Relaxed point defects in Sm3Si6N11 (P4bm)

Each is one defect in a periodic cell, named by the atoms that it adds and removes. Nearby atoms may have rearranged, and its site needn't be the most stable one. Unless it was free, the lattice is the bulk crystal's, which may come from another functional.

One interstitial H atom (HN44Si24Sm12, charge -1), relaxed in HSE06:
81
Lattice="0 0 9.7084 10.0044 0 0 0 10.0044 0" pbc="T T T"
Sm 3.157 1.818 0.042
Sm 8.183 3.156 0.042
Sm 1.818 6.848 0.039
Sm 6.848 8.183 0.042
Si 6.18 1.187 0.305
Si 1.189 3.823 0.305
Si 8.815 6.179 0.305
Si 3.824 8.814 0.306
N 0.001 5.002 0.419
N 5.003 10.003 0.421
N 7.728 0.79 0.948
N 0.791 2.276 0.949
N 9.212 7.727 0.949
N 2.276 9.214 0.948
N 5.786 2.743 0.955
N 2.745 4.217 0.954
N 7.26 5.783 0.955
N 4.218 7.259 0.954
H 0.001 10.001 1.985
Si 7.98 0.791 2.658
Si 0.793 2.023 2.658
Si 5.817 2.919 2.674
Si 2.921 4.185 2.674
Si 7.084 5.816 2.674
Si 4.187 7.082 2.674
Si 9.211 7.979 2.658
Si 2.023 9.211 2.658
N 4.226 3.196 3.24
N 6.804 4.226 3.241
N 3.201 5.775 3.242
N 5.778 6.804 3.24
N 1.857 0.797 3.286
N 9.206 1.856 3.285
N 0.797 8.145 3.286
N 8.147 9.205 3.286
N 6.569 1.547 3.46
N 1.548 3.433 3.461
N 8.456 6.568 3.461
N 3.434 8.453 3.461
Sm 5.003 5 4.827
Sm -0.001 10.002 4.832
Sm 3.178 1.829 4.922
Sm 8.172 3.177 4.922
Sm 1.831 6.826 4.919
Sm 6.826 8.172 4.921
Si 6.191 1.18 5.129
Si 1.181 3.813 5.129
Si 8.823 6.19 5.13
Si 3.813 8.822 5.129
N 5.002 -0.001 5.258
N 0.001 5.002 5.257
N 7.733 0.784 5.81
N 0.784 2.271 5.81
N 5.781 2.727 5.807
N 2.728 4.221 5.806
N 7.276 5.78 5.807
N 4.226 7.275 5.806
N 9.219 7.732 5.81
N 2.272 9.219 5.81
Si 7.918 0.798 7.521
Si 0.8 2.084 7.521
Si 5.8 2.915 7.521
Si 2.916 4.202 7.52
Si 7.088 5.799 7.521
Si 4.204 7.086 7.52
Si 9.203 7.917 7.521
Si 2.086 9.203 7.521
N 1.821 0.797 8.071
N 9.207 1.818 8.07
N 4.212 3.201 8.087
N 6.801 4.211 8.088
N 3.203 5.79 8.087
N 5.791 6.799 8.089
N 0.797 8.184 8.07
N 8.182 9.205 8.07
N 6.54 1.541 8.327
N 1.542 3.462 8.327
N 8.462 6.54 8.327
N 3.462 8.459 8.327
Sm 5.002 5 9.695
Sm -0.001 10.002 9.693

One N vacancy (N43Si24Sm12, charge +3), relaxed in HSE06:
79
Lattice="0 0 9.7084 10.0044 0 0 0 10.0044 0" pbc="T T T"
Sm 8.19 3.155 0.025
Sm 1.858 6.78 0.016
Si 6.2 1.173 0.305
Si 1.192 3.814 0.309
Si 8.834 6.161 0.285
Si 3.866 8.8 0.254
N 0.003 4.991 0.431
N 5.038 9.972 0.448
N 5.773 2.726 0.939
N 4.154 7.236 0.948
N 2.327 9.316 0.908
N 7.762 0.774 0.955
N 0.804 2.252 0.953
N 2.74 4.255 0.951
N 7.265 5.849 0.951
N 9.304 7.732 0.985
Si 2.474 9.519 2.544
Si 8.79 7.877 2.554
Si 7.937 0.847 2.663
Si 0.762 2.102 2.66
Si 5.769 2.897 2.655
Si 2.899 4.213 2.678
Si 7.015 5.778 2.653
Si 4.146 7.047 2.669
N 4.184 3.183 3.239
N 6.754 4.207 3.227
N 5.755 6.818 3.237
N 1.688 0.736 3.292
N 9.205 1.832 3.268
N 3.127 5.801 3.314
N 8.304 9.26 3.289
N 3.395 8.462 3.45
N 6.536 1.526 3.453
N 1.539 3.428 3.463
N 8.42 6.522 3.469
Sm 5.011 4.981 4.835
Sm 8.124 3.203 4.907
Sm 9.972 0.095 4.975
Sm 3.219 1.886 4.987
Sm 6.76 8.145 5.006
Si 6.174 1.171 5.13
Si 1.146 3.781 5.12
Si 8.84 6.193 5.153
Si 3.779 8.828 5.153
N 4.97 10.003 5.23
N 0.005 4.999 5.262
Sm 1.919 6.614 5.348
N 7.721 0.779 5.8
N 0.774 2.254 5.815
N 5.75 2.717 5.795
N 2.693 4.233 5.798
N 7.289 5.805 5.806
N 4.284 7.296 5.786
N 9.324 7.726 5.772
N 2.23 9.165 5.811
Si 7.911 0.795 7.518
Si 0.801 2.09 7.534
Si 5.811 2.91 7.514
Si 2.905 4.205 7.513
Si 7.115 5.776 7.52
Si 4.238 7.101 7.502
Si 9.251 7.911 7.507
Si 2.098 9.208 7.53
N 3.141 5.838 7.974
N 8.225 9.198 8.04
N 1.818 0.796 8.069
N 9.219 1.778 8.086
N 4.223 3.244 8.063
N 6.835 4.191 8.074
N 5.801 6.768 8.073
N 0.82 8.19 8.106
N 6.532 1.52 8.32
N 1.547 3.464 8.33
N 8.485 6.548 8.321
N 3.502 8.475 8.297
Sm 6.82 8.185 9.635
Sm 0.015 0.025 9.676
Sm 3.213 1.86 9.695
Sm 5.019 4.987 9.68

One N vacancy (N43Si24Sm12, charge +2, atomic moments summing to 0.4 μB), relaxed in HSE06:
79
Lattice="0 0 9.7084 10.0044 0 0 0 10.0044 0" pbc="T T T"
Sm 8.18 3.167 0.025
Sm 1.84 6.799 0.025
Sm 6.841 8.18 0.004
Si 6.191 1.177 0.301
Si 1.189 3.811 0.302
Si 8.836 6.172 0.301
Si 3.851 8.805 0.264
N 0.002 4.988 0.431
N 5.015 9.988 0.441
N 5.78 2.733 0.942
N 2.742 4.227 0.949
N 4.178 7.25 0.95
N 2.294 9.263 0.924
N 7.748 0.772 0.952
N 0.8 2.251 0.952
N 7.27 5.824 0.951
N 9.296 7.726 0.982
Si 2.326 9.405 2.582
Si 7.936 0.827 2.663
Si 0.766 2.103 2.661
Si 5.786 2.909 2.658
Si 2.909 4.194 2.668
Si 7.05 5.803 2.658
Si 4.165 7.051 2.661
Si 9.101 7.903 2.657
N 4.199 3.186 3.241
N 6.767 4.222 3.231
N 5.763 6.82 3.235
N 1.712 0.754 3.282
N 9.202 1.836 3.251
N 3.149 5.788 3.268
N 8.289 9.248 3.269
N 6.543 1.534 3.456
N 1.544 3.433 3.468
N 8.434 6.544 3.477
N 3.375 8.429 3.471
Sm 5.013 4.995 4.838
Sm 9.972 0.061 4.927
Sm 8.138 3.195 4.9
Sm 6.806 8.161 4.938
Sm 3.205 1.877 4.963
Si 6.175 1.172 5.13
Si 1.156 3.796 5.135
Sm 1.901 6.682 5.121
Si 8.831 6.191 5.154
Si 3.786 8.822 5.162
N 4.972 10.001 5.22
N 0.002 5.003 5.261
N 7.72 0.773 5.802
N 0.785 2.257 5.811
N 5.755 2.718 5.794
N 2.7 4.26 5.797
N 7.279 5.804 5.809
N 4.241 7.276 5.798
N 9.28 7.735 5.787
N 2.228 9.175 5.804
Si 7.909 0.793 7.521
Si 0.798 2.085 7.529
Si 5.802 2.913 7.512
Si 2.904 4.214 7.515
Si 7.099 5.797 7.526
Si 4.221 7.092 7.516
Si 9.229 7.914 7.518
Si 2.082 9.202 7.525
N 3.18 5.813 8.047
N 1.808 0.789 8.074
N 9.213 1.788 8.083
N 4.21 3.222 8.059
N 6.811 4.204 8.074
N 5.799 6.797 8.087
N 0.802 8.196 8.105
N 8.214 9.204 8.068
N 6.531 1.529 8.32
N 1.541 3.463 8.323
N 8.479 6.545 8.329
N 3.479 8.471 8.304
Sm 0.003 0.015 9.677
Sm 3.2 1.853 9.702
Sm 5.008 4.999 9.677

One N vacancy (N43Si24Sm12, charge +1), relaxed in HSE06:
79
Lattice="0 0 9.7084 10.0044 0 0 0 10.0044 0" pbc="T T T"
Sm 3.189 1.847 0.018
Sm 8.178 3.167 0.028
Sm 1.825 6.815 0.022
Sm 6.839 8.18 0.034
Si 6.179 1.179 0.306
Si 1.185 3.812 0.301
Si 8.838 6.187 0.305
Si 3.811 8.813 0.31
N 9.999 4.985 0.43
N 4.982 0.004 0.451
N 0.799 2.251 0.948
N 5.798 2.745 0.945
N 2.74 4.217 0.95
N 7.735 0.766 0.95
N 7.273 5.83 0.953
N 4.197 7.256 0.959
N 9.304 7.73 0.966
N 2.229 9.175 0.961
Si 7.944 0.826 2.663
Si 0.774 2.081 2.66
Si 5.809 2.928 2.66
Si 2.921 4.184 2.665
Si 7.084 5.838 2.665
Si 4.171 7.063 2.67
Si 9.288 7.949 2.676
Si 2.024 9.187 2.657
N 9.193 1.87 3.235
N 4.217 3.188 3.232
N 6.784 4.247 3.233
N 5.777 6.839 3.239
N 1.698 0.727 3.26
N 3.173 5.773 3.257
N 8.32 9.255 3.25
N 6.553 1.548 3.459
N 1.561 3.418 3.47
N 8.481 6.582 3.465
N 3.332 8.395 3.486
Sm 5.016 5.002 4.84
Sm 9.978 0.058 4.908
Sm 3.175 1.835 4.889
Sm 8.147 3.195 4.9
Sm 6.852 8.19 4.892
Sm 1.898 6.728 5.048
Si 6.171 1.181 5.13
Si 1.173 3.801 5.137
Si 8.84 6.197 5.14
Si 3.791 8.816 5.142
N 0.007 5 5.248
N 4.98 9.996 5.199
N 7.715 0.773 5.803
N 0.787 2.261 5.811
N 5.763 2.726 5.799
N 2.714 4.252 5.798
N 7.286 5.812 5.801
N 4.221 7.274 5.81
N 9.277 7.74 5.788
N 2.241 9.198 5.805
Si 7.907 0.794 7.522
Si 0.799 2.084 7.529
Si 5.799 2.916 7.517
Si 2.912 4.211 7.517
Si 7.099 5.807 7.521
Si 4.215 7.097 7.529
Si 9.222 7.918 7.514
Si 2.086 9.205 7.526
N 1.806 0.789 8.087
N 9.21 1.792 8.078
N 4.211 3.216 8.077
N 6.809 4.212 8.071
N 3.195 5.804 8.065
N 5.8 6.805 8.091
N 0.797 8.201 8.088
N 8.206 9.205 8.073
N 6.528 1.531 8.323
N 1.54 3.465 8.321
N 8.48 6.547 8.326
N 3.468 8.472 8.328
Sm 5.01 5.008 9.683
Sm 0.003 10.002 9.678

One N vacancy (N43Si24Sm12, atomic moments summing to 0.4 μB), relaxed in HSE06:
79
Lattice="0 0 9.7084 10.0044 0 0 0 10.0044 0" pbc="T T T"
Sm 3.175 1.814 0.028
Sm 8.189 3.159 0.032
Sm 1.823 6.83 0.024
Sm 0.024 9.973 0.027
Sm 6.866 8.179 0.055
Si 6.196 1.174 0.307
Si 1.191 3.805 0.301
Si 8.844 6.177 0.327
Si 3.834 8.813 0.278
N 9.992 4.961 0.424
N 5.025 9.983 0.428
N 2.746 4.208 0.949
N 4.176 7.254 0.946
N 2.284 9.25 0.905
N 7.747 0.76 0.959
N 0.805 2.251 0.956
N 5.8 2.731 0.954
N 7.27 5.83 0.963
N 9.355 7.694 0.993
Si 1.948 9.276 2.591
Si 7.968 0.798 2.669
Si 0.802 2.088 2.671
Si 5.81 2.924 2.668
Si 2.917 4.188 2.667
Si 7.061 5.845 2.674
Si 4.129 7.081 2.66
Si 9.381 7.937 2.725
N 9.217 1.848 3.243
N 4.22 3.201 3.24
N 6.777 4.247 3.238
N 3.16 5.775 3.247
N 5.738 6.842 3.227
N 1.837 0.828 3.278
N 8.306 9.223 3.266
N 6.574 1.546 3.463
N 1.542 3.46 3.469
N 8.425 6.584 3.485
N 3.26 8.407 3.45
Sm 5 5.015 4.832
Sm 9.997 0.041 4.857
Sm 3.186 1.849 4.918
Sm 8.148 3.189 4.899
Sm 6.851 8.181 4.873
Sm 1.842 6.754 4.995
Si 6.174 1.169 5.129
Si 1.163 3.81 5.142
Si 8.816 6.193 5.14
Si 3.762 8.818 5.1
N 4.963 9.997 5.173
N 9.988 4.995 5.264
N 7.717 0.758 5.81
N 0.775 2.266 5.811
N 5.775 2.716 5.805
N 2.707 4.253 5.804
N 7.268 5.8 5.816
N 4.201 7.279 5.786
N 9.248 7.732 5.808
N 2.224 9.198 5.795
Si 7.921 0.787 7.529
Si 0.797 2.076 7.527
Si 5.804 2.914 7.522
Si 2.916 4.205 7.52
Si 7.092 5.81 7.533
Si 4.211 7.096 7.506
Si 9.216 7.915 7.527
Si 2.078 9.2 7.516
N 1.811 0.787 8.074
N 9.211 1.799 8.083
N 4.213 3.202 8.077
N 6.804 4.214 8.088
N 3.208 5.795 8.071
N 5.793 6.814 8.09
N 0.801 8.186 8.086
N 8.21 9.204 8.095
N 6.544 1.534 8.328
N 1.545 3.454 8.324
N 8.474 6.547 8.347
N 3.473 8.471 8.302
Sm 5.005 5.008 9.686

One N vacancy (N43Si24Sm12, charge -1), loosely relaxed in HSE06:
79
Lattice="0 0 9.7084 10.0044 0 0 0 10.0044 0" pbc="T T T"
Sm 3.16 1.791 0.047
Sm 8.196 3.152 0.04
Sm 1.822 6.843 0.035
Sm 6.887 8.178 0.089
Sm 0.037 9.96 0.068
Si 6.21 1.172 0.306
Si 1.195 3.802 0.291
Si 8.849 6.174 0.349
Si 3.849 8.818 0.25
N 9.992 4.951 0.411
N 5.063 9.961 0.408
N 0.791 2.26 0.95
N 2.747 4.2 0.948
N 4.157 7.26 0.934
N 2.326 9.316 0.86
N 7.759 0.76 0.963
N 5.791 2.717 0.963
N 7.269 5.822 0.974
N 9.394 7.667 1.027
Si 1.922 9.392 2.544
Si 7.984 0.769 2.673
Si 0.832 2.112 2.67
Si 5.806 2.916 2.677
Si 2.909 4.203 2.669
Si 7.037 5.831 2.683
Si 4.1 7.101 2.651
Si 9.442 7.862 2.793
N 2.008 0.96 3.227
N 9.245 1.821 3.241
N 6.779 4.229 3.242
N 3.142 5.792 3.233
N 5.706 6.831 3.213
N 4.226 3.238 3.253
N 8.291 9.182 3.255
N 3.235 8.434 3.424
N 6.585 1.537 3.467
N 1.512 3.521 3.461
N 8.363 6.55 3.518
Sm 4.988 5.028 4.831
Sm 0.034 9.984 4.756
Sm 3.203 1.864 4.942
Sm 8.163 3.159 4.899
Sm 1.78 6.785 4.927
Sm 6.855 8.168 4.858
Si 6.179 1.158 5.135
Si 1.158 3.82 5.147
Si 3.749 8.818 5.075
Si 8.785 6.175 5.16
N 4.954 9.999 5.175
N 9.963 4.984 5.298
N 7.719 0.74 5.812
N 0.775 2.267 5.799
N 5.787 2.711 5.811
N 2.705 4.255 5.806
N 7.24 5.784 5.842
N 4.196 7.283 5.771
N 9.205 7.715 5.836
N 2.213 9.195 5.784
Si 7.934 0.783 7.529
Si 0.796 2.069 7.512
Si 5.808 2.914 7.527
Si 2.919 4.201 7.519
Si 4.206 7.095 7.491
Si 9.204 7.917 7.542
Si 2.065 9.196 7.505
Si 7.079 5.814 7.555
N 1.808 0.784 8.064
N 9.211 1.811 8.08
N 4.214 3.193 8.077
N 6.793 4.218 8.112
N 3.218 5.787 8.077
N 5.783 6.824 8.102
N 0.797 8.177 8.089
N 8.212 9.209 8.125
N 6.557 1.54 8.33
N 1.551 3.445 8.318
N 3.469 8.47 8.28
N 8.46 6.553 8.373
Sm 4.995 5.007 9.695

One N vacancy (N43Si24Sm12, charge -2, atomic moments summing to 0.4 μB), relaxed in HSE06:
79
Lattice="0 0 9.7084 10.0044 0 0 0 10.0044 0" pbc="T T T"
Sm 8.196 3.156 0.046
Sm 3.142 1.775 0.054
Sm 1.8 6.866 0.072
Sm 6.884 8.172 0.097
Sm 0.033 9.96 0.062
Si 3.853 8.825 0.233
Si 6.214 1.172 0.306
Si 1.193 3.805 0.298
Si 8.842 6.176 0.341
N 9.99 4.958 0.404
N 5.085 9.948 0.392
N 2.359 9.388 0.839
N 4.151 7.269 0.925
N 7.762 0.772 0.967
N 0.778 2.267 0.961
N 5.799 2.715 0.968
N 2.746 4.184 0.955
N 7.273 5.798 0.975
N 9.34 7.693 0.991
Si 1.873 9.342 2.513
Si 4.122 7.103 2.638
Si 7.991 0.777 2.677
Si 0.814 2.111 2.681
Si 5.799 2.904 2.684
Si 2.932 4.172 2.671
Si 7.048 5.841 2.689
Si 9.537 7.897 2.758
N 1.921 0.905 3.245
N 9.221 1.861 3.243
N 4.208 3.154 3.247
N 3.261 5.739 3.226
N 5.737 6.882 3.189
N 6.74 4.241 3.25
N 8.327 9.2 3.254
N 3.233 8.427 3.406
N 6.585 1.532 3.472
N 1.521 3.515 3.469
N 8.377 6.56 3.519
Sm 1.651 6.884 4.667
Sm 0.003 0.01 4.799
Sm 4.953 5.033 4.834
Sm 6.862 8.182 4.836
Sm 3.164 1.822 4.947
Sm 8.154 3.169 4.91
Si 6.163 1.157 5.137
Si 3.743 8.795 5.078
Si 1.169 3.834 5.16
Si 8.771 6.171 5.161
N 4.942 9.997 5.162
N 9.948 4.975 5.287
N 7.702 0.742 5.821
N 0.752 2.282 5.806
N 5.781 2.708 5.82
N 2.729 4.187 5.823
N 7.231 5.776 5.842
N 4.223 7.282 5.77
N 9.188 7.717 5.836
N 2.218 9.214 5.778
Si 7.925 0.783 7.534
Si 0.791 2.072 7.515
Si 5.803 2.913 7.534
Si 2.924 4.188 7.53
Si 4.194 7.082 7.485
Si 9.194 7.918 7.542
Si 2.06 9.192 7.496
Si 7.067 5.815 7.554
N 1.809 0.789 8.049
N 9.206 1.809 8.082
N 4.216 3.179 8.101
N 6.789 4.218 8.113
N 3.228 5.77 8.095
N 5.775 6.819 8.111
N 0.779 8.203 8.1
N 8.193 9.207 8.122
N 6.559 1.545 8.336
N 1.547 3.441 8.329
N 3.461 8.465 8.271
N 8.453 6.548 8.365
Sm 4.982 5.007 9.696

One N vacancy (N43Si24Sm12, charge -3), loosely relaxed in HSE06:
79
Lattice="0 0 9.7084 10.0044 0 0 0 10.0044 0" pbc="T T T"
Sm 4.982 5.006 0.012
Sm 0.032 9.963 0.048
Sm 3.141 1.771 0.078
Sm 8.194 3.168 0.063
Sm 1.78 6.892 0.125
Sm 6.901 8.167 0.122
Si 3.861 8.831 0.239
Si 6.222 1.176 0.311
Si 1.198 3.812 0.305
Si 8.845 6.185 0.346
N -0.001 4.975 0.411
N 5.11 9.941 0.393
N 2.389 9.439 0.843
N 4.154 7.276 0.932
N 9.307 7.735 0.929
N 7.774 0.794 0.967
N 0.768 2.278 0.967
N 5.806 2.717 0.975
N 2.749 4.176 0.964
N 7.294 5.777 0.992
Si 1.838 9.27 2.504
Si 4.142 7.099 2.643
Si 9.764 8.118 2.623
Si 7.994 0.801 2.68
Si 0.796 2.114 2.689
Si 5.792 2.898 2.691
Si 2.945 4.153 2.677
Si 7.091 5.84 2.714
N 9.203 1.901 3.249
N 4.192 3.098 3.242
N 3.322 5.707 3.224
N 5.771 6.896 3.184
N 8.374 9.231 3.231
N 1.823 0.847 3.25
N 6.711 4.242 3.264
N 3.241 8.412 3.417
N 6.577 1.531 3.479
N 1.532 3.508 3.482
N 8.419 6.524 3.555
Sm 1.541 6.926 4.476
Sm 6.915 8.185 4.79
Sm 9.996 0.007 4.882
Sm 3.131 1.777 4.937
Sm 8.144 3.183 4.925
Sm 4.948 5.034 4.859
Si 6.15 1.156 5.144
Si 3.745 8.768 5.093
Si 1.184 3.838 5.178
Si 8.765 6.154 5.184
N 4.932 9.995 5.166
N 9.943 4.95 5.329
N 7.689 0.742 5.826
N 0.76 2.28 5.813
N 5.778 2.707 5.833
N 2.756 4.136 5.835
N 4.255 7.274 5.788
N 9.2 7.709 5.843
N 2.229 9.215 5.789
N 7.222 5.766 5.866
Si 7.919 0.785 7.535
Si 0.799 2.076 7.519
Si 5.802 2.913 7.545
Si 2.94 4.177 7.539
Si 4.201 7.073 7.498
Si 9.2 7.913 7.549
Si 2.07 9.186 7.501
Si 7.062 5.814 7.57
N 1.816 0.79 8.048
N 9.209 1.809 8.078
N 4.223 3.168 8.127
N 6.787 4.215 8.129
N 3.25 5.753 8.109
N 5.778 6.815 8.145
N 0.777 8.223 8.111
N 8.189 9.208 8.112
N 6.564 1.55 8.343
N 1.555 3.439 8.339
N 3.469 8.46 8.28
N 8.453 6.541 8.366
